Relaxed structures: Fd-3m ZnRh2O4(111) on P-3m1 Ba3MgNb2O9(0001)

2 cells of ZnRh2O4(111) on 2 of Ba3MgNb2O9(0001), with [1-10] along [2-1-10]; the film is strained by −4.2% and −4.2% in the plane and +4.3% along its normal. The learned potential PET-MAD placed the film on the substrate, for up to three pairs of terminations. DFT then relaxed up to 6 Å on each side of the interface, with the rest of the substrate held and the rest of the film rigid, and the same atoms of each slab alone.

The interface (18 Ba, 6 Mg, 12 Nb, 134 O, 40 Rh and 20 Zn atoms), relaxed in r2SCAN+rVV10:
230
Lattice="-2.8809 4.9899 0 -8.6427 -4.9899 0 0 0 60.48" pbc="T T F"
Mg -8.639 -4.986 7.018
O -8.653 -3.245 7.597
O -10.013 -0.865 7.601
O -4.381 4.116 7.608
Ba -5.623 -3.243 7.69
O -7.236 -0.857 7.798
O -4.289 -0.863 7.825
Ba -3.035 1.574 7.786
O -5.78 1.703 7.83
Nb -2.906 -1.678 8.715
Nb -8.599 -1.635 8.699
O -7.219 -2.531 9.995
O -4.341 -2.504 10.04
O -8.677 0 9.996
Ba -5.766 -0.003 9.984
O -2.85 0.026 10.029
O -4.285 2.508 10.031
O -1.478 2.475 9.993
Ba -11.519 0.001 10.187
Nb -5.748 -3.317 11.295
Nb -2.885 1.662 11.283
O -7.163 -4.136 12.342
O -5.762 -1.708 12.342
O -7.241 0.854 12.342
O -4.282 0.854 12.342
O -1.479 0.854 12.342
O -2.881 3.282 12.342
Ba -8.643 -1.663 12.391
Ba -2.881 -1.663 12.391
Mg -5.762 0 13.571
Mg 0 0 13.571
O -8.643 -3.282 14.8
Ba -5.762 -3.327 14.751
O -10.044 -0.854 14.8
O -7.241 -0.854 14.8
O -4.282 -0.854 14.8
O -1.479 -0.854 14.8
O -5.762 1.708 14.8
Ba -2.881 1.663 14.751
Nb -8.643 -1.663 15.84
Nb -2.881 -1.663 15.84
O -7.202 -2.495 17.107
O -4.321 -2.495 17.107
O -8.643 0 17.107
Ba -5.762 0 17.107
O -2.881 0 17.107
Ba 0 0 17.107
O -4.321 2.495 17.107
O -1.44 2.495 17.107
Nb -5.762 -3.327 18.374
Nb -2.881 1.663 18.374
O -7.163 -4.136 19.414
O -5.762 -1.708 19.414
O -7.241 0.854 19.414
O -4.282 0.854 19.414
O -1.479 0.854 19.414
O -2.881 3.282 19.414
Ba -8.643 -1.663 19.463
Ba -2.881 -1.663 19.463
Mg -5.762 0 20.643
Mg 0 0 20.643
Ba -5.762 -3.327 21.822
Ba -2.881 1.663 21.822
O -8.643 -3.282 21.872
O -10.044 -0.854 21.872
O -7.241 -0.854 21.872
O -4.282 -0.854 21.872
O -1.479 -0.854 21.872
O -5.762 1.708 21.872
Nb -8.637 -1.671 22.922
Nb -5.745 3.321 22.912
O -7.176 -2.514 24.141
O -4.33 2.505 24.117
Ba -8.638 -4.98 24.172
O -10.065 -2.508 24.203
O -8.585 -0.017 24.207
Ba -5.753 -0.021 24.154
O -2.854 0.007 24.209
O -7.168 2.444 24.215
Nb -8.601 1.655 25.429
Nb -2.94 1.681 25.423
O -3.044 3.392 26.339
O -7.239 -4.117 26.36
O -5.775 -1.669 26.38
O -4.406 0.885 26.361
Ba -8.47 -1.828 26.617
O -7.335 0.865 26.667
O -1.656 1.022 26.653
Ba -5.667 3.33 26.687
Mg -5.441 -0.182 27.73
Rh -10.815 -0.424 27.761
Zn -2.249 1.255 28.526
Zn -8.04 1.361 28.535
O -5.129 -1.823 29.075
O -9.58 0.384 29.145
O -3.826 0.373 29.086
O -6.522 0.44 29.247
O -0.636 0.352 29.178
O -2.244 3.079 29.152
O -8.008 -2.045 29.266
O -5.121 2.96 29.257
Rh -8.003 -3.704 30.401
Rh -9.442 -1.21 30.398
Rh -6.567 -1.201 30.381
Rh -3.696 -1.195 30.352
Rh -5.122 1.297 30.38
Rh -3.685 3.775 30.403
O -9.335 -2.807 31.642
O -6.664 -2.818 31.637
O -8.004 -0.508 31.644
O -2.25 -0.501 31.635
O -10.884 -0.382 31.574
O -5.129 -0.365 31.552
O -6.454 2.192 31.633
O -3.78 2.18 31.641
Zn -7.991 1.287 32.397
Zn -2.241 1.281 32.408
Rh -7.996 -2.043 32.962
Rh -5.122 2.95 32.956
Zn -10.88 -0.38 33.52
Zn -5.118 -0.379 33.503
O -7.993 -3.583 34.284
O -9.329 -1.265 34.285
O -6.665 -1.274 34.285
O -3.567 -1.265 34.285
O -5.112 1.407 34.284
O -3.784 3.716 34.285
O -7.996 1.288 34.371
O -2.234 1.288 34.371
Rh -9.438 -2.871 35.517
Rh -6.557 -2.873 35.519
Rh -7.994 -0.374 35.517
Rh -2.232 -0.375 35.517
Rh -6.557 2.119 35.517
Rh -3.676 2.117 35.519
O -7.998 -2.038 36.664
O -5.117 2.952 36.664
O -5.12 -2.16 36.752
O -9.324 0.518 36.755
O -6.66 0.513 36.754
O -3.562 0.518 36.755
O -0.898 0.513 36.754
O -2.239 2.83 36.752
Zn -10.873 -0.376 37.518
Zn -5.111 -0.376 37.518
Rh -7.996 1.288 38.079
Rh -2.234 1.288 38.079
Zn -8 -2.043 38.64
Zn -5.119 2.947 38.64
O -9.546 -2.937 39.408
O -6.448 -2.928 39.407
O -7.993 -0.257 39.407
O -2.231 -0.257 39.407
O -6.665 2.053 39.408
O -3.567 2.062 39.407
O -10.877 -0.376 39.493
O -5.115 -0.376 39.493
Rh -5.113 -2.038 40.64
Rh -9.438 0.456 40.639
Rh -6.557 0.454 40.641
Rh -3.676 0.456 40.639
Rh -0.795 0.454 40.641
Rh -2.232 2.952 40.64
O -7.998 1.288 41.786
O -2.236 1.288 41.786
O -8.001 -3.824 41.875
O -9.541 -1.15 41.876
O -3.779 -1.15 41.876
O -6.443 -1.145 41.877
O -5.12 1.166 41.875
O -3.562 3.844 41.877
Zn -7.992 -2.039 42.64
Zn -5.111 2.951 42.64
Rh -10.877 -0.376 43.202
Rh -5.115 -0.376 43.202
Zn -8 1.284 43.762
Zn -2.238 1.284 43.762
O -5.112 -1.92 44.529
O -9.546 0.389 44.53
O -6.448 0.398 44.529
O -3.784 0.389 44.53
O -0.686 0.398 44.529
O -2.231 3.07 44.529
O -7.996 -2.039 44.615
O -5.115 2.951 44.615
Rh -7.994 -3.701 45.762
Rh -9.438 -1.21 45.764
Rh -6.557 -1.208 45.762
Rh -3.676 -1.21 45.764
Rh -5.113 1.289 45.762
Rh -3.676 3.782 45.762
O -10.879 -0.375 46.909
O -5.117 -0.375 46.909
O -9.324 -2.809 47
O -6.66 -2.813 46.998
O -8.001 -0.497 46.997
O -2.239 -0.497 46.997
O -6.443 2.181 47
O -3.779 2.176 46.998
Zn -7.992 1.287 47.762
Zn -2.23 1.287 47.762
Rh -7.992 -2.036 48.329
Rh -5.115 2.952 48.322
Zn -10.87 -0.371 48.874
Zn -5.118 -0.377 48.874
O -8.015 -3.578 49.648
O -9.338 -1.282 49.646
O -6.653 -1.259 49.632
O -3.558 -1.251 49.632
O -5.097 1.413 49.635
O -7.999 1.289 49.7
O -2.234 1.29 49.702
O -3.787 3.722 49.653
Rh -9.432 -2.865 50.891
Rh -6.549 -2.861 50.907
Rh -7.988 -0.366 50.91
Rh -2.242 -0.377 50.881
Rh -6.563 2.119 50.897
Rh -3.683 2.119 50.879
O -8.008 -2.04 51.978
O -5.112 2.958 51.961
O -5.102 -2.203 52.078
O -3.558 0.528 52.123
O -0.936 0.526 52.145
O -9.283 0.551 52.089
O -6.7 0.563 52.085
O -2.25 2.8 52.146
Zn -5.194 -0.413 52.303
Zn -10.817 -0.339 52.376
Rh -2.278 1.269 53.471

The strained slab of Fd-3m ZnRh2O4(111) alone (80 O, 40 Rh and 20 Zn atoms), relaxed in r2SCAN+rVV10:
140
Lattice="-2.8809 4.9899 0 -8.6427 -4.9899 0 0 0 40.32" pbc="T T F"
Rh -10.808 -0.334 7.293
Zn -2.28 1.263 8.428
Zn -7.941 1.322 8.456
O -9.568 0.382 8.649
O -0.66 0.39 8.643
O -2.225 3.103 8.643
O -5.137 -1.89 8.736
O -6.44 0.366 8.737
O -8.005 -2.043 8.807
O -3.808 0.381 8.759
O -5.113 2.954 8.802
Rh -7.992 -3.695 9.91
Rh -9.429 -1.206 9.91
Rh -6.559 -1.208 9.882
Rh -3.688 -1.221 9.88
Rh -5.135 1.285 9.879
Rh -3.68 3.78 9.897
O -9.328 -2.807 11.142
O -2.224 -0.5 11.146
O -10.878 -0.375 11.089
O -5.119 -0.377 11.091
O -3.777 2.191 11.145
O -6.67 -2.824 11.16
O -8.014 -0.497 11.161
O -6.467 2.172 11.169
Zn -8.002 1.285 11.937
Zn -2.245 1.283 11.932
Rh -7.996 -2.039 12.482
Rh -5.12 2.948 12.475
Zn -10.881 -0.379 13.03
Zn -5.118 -0.378 13.022
O -7.994 -3.583 13.805
O -9.33 -1.264 13.805
O -6.666 -1.274 13.806
O -3.568 -1.264 13.805
O -5.113 1.407 13.805
O -3.785 3.716 13.806
O -7.997 1.288 13.892
O -2.235 1.288 13.892
Rh -9.439 -2.87 15.038
Rh -6.558 -2.872 15.04
Rh -7.995 -0.374 15.038
Rh -2.233 -0.374 15.038
Rh -6.558 2.12 15.038
Rh -3.677 2.118 15.04
O -7.999 -2.038 16.185
O -5.118 2.952 16.185
O -5.121 -2.16 16.273
O -9.325 0.518 16.276
O -6.661 0.514 16.274
O -3.563 0.518 16.276
O -0.899 0.513 16.274
O -2.24 2.83 16.273
Zn -10.873 -0.376 17.039
Zn -5.112 -0.376 17.039
Rh -7.997 1.288 17.6
Rh -2.235 1.288 17.6
Zn -8 -2.043 18.161
Zn -5.119 2.947 18.161
O -9.547 -2.937 18.928
O -6.449 -2.928 18.928
O -7.994 -0.256 18.927
O -2.232 -0.256 18.927
O -6.666 2.053 18.928
O -3.568 2.062 18.928
O -10.878 -0.375 19.014
O -5.116 -0.375 19.014
Rh -5.114 -2.037 20.16
Rh -9.439 0.456 20.16
Rh -6.558 0.454 20.162
Rh -3.677 0.456 20.16
Rh -0.796 0.454 20.162
Rh -2.233 2.953 20.16
O -7.999 1.289 21.307
O -2.237 1.289 21.307
O -8.002 -3.823 21.395
O -9.542 -1.15 21.397
O -6.444 -1.145 21.398
O -3.78 -1.15 21.397
O -5.121 1.167 21.395
O -3.563 3.845 21.398
Zn -7.993 -2.039 22.161
Zn -5.112 2.951 22.161
Rh -10.877 -0.375 22.723
Rh -5.116 -0.375 22.723
Zn -8 1.284 23.283
Zn -2.239 1.284 23.283
O -5.113 -1.919 24.05
O -2.232 3.07 24.05
O -7.997 -2.039 24.136
O -9.547 0.39 24.051
O -6.449 0.399 24.05
O -3.785 0.39 24.051
O -0.687 0.399 24.05
O -5.116 2.951 24.136
Rh -7.995 -3.701 25.283
Rh -9.439 -1.209 25.285
Rh -6.558 -1.207 25.283
Rh -3.677 -1.209 25.285
Rh -5.114 1.289 25.283
Rh -3.677 3.783 25.283
O -10.88 -0.375 26.43
O -5.118 -0.374 26.43
O -9.325 -2.808 26.521
O -6.661 -2.813 26.519
O -8.002 -0.496 26.518
O -2.24 -0.496 26.518
O -6.444 2.182 26.521
O -3.78 2.177 26.519
Zn -7.993 1.288 27.283
Zn -2.231 1.288 27.283
Rh -5.115 2.952 27.842
Rh -7.993 -2.036 27.85
Zn -10.87 -0.371 28.395
Zn -5.119 -0.376 28.395
O -8.015 -3.578 29.169
O -9.338 -1.281 29.167
O -6.654 -1.259 29.152
O -3.559 -1.25 29.153
O -7.999 1.29 29.221
O -2.235 1.291 29.223
O -5.098 1.413 29.156
O -3.787 3.722 29.174
Rh -9.433 -2.864 30.411
Rh -6.55 -2.861 30.428
Rh -7.989 -0.365 30.431
Rh -2.242 -0.376 30.402
Rh -6.564 2.119 30.418
Rh -3.684 2.12 30.4
O -8.008 -2.039 31.499
O -5.112 2.958 31.482
O -5.102 -2.202 31.599
O -3.559 0.529 31.644
O -9.284 0.552 31.61
O -6.701 0.564 31.605
O -0.937 0.527 31.666
O -2.251 2.8 31.667
Zn -5.195 -0.413 31.824
Zn -10.818 -0.338 31.897
Rh -2.279 1.269 32.992
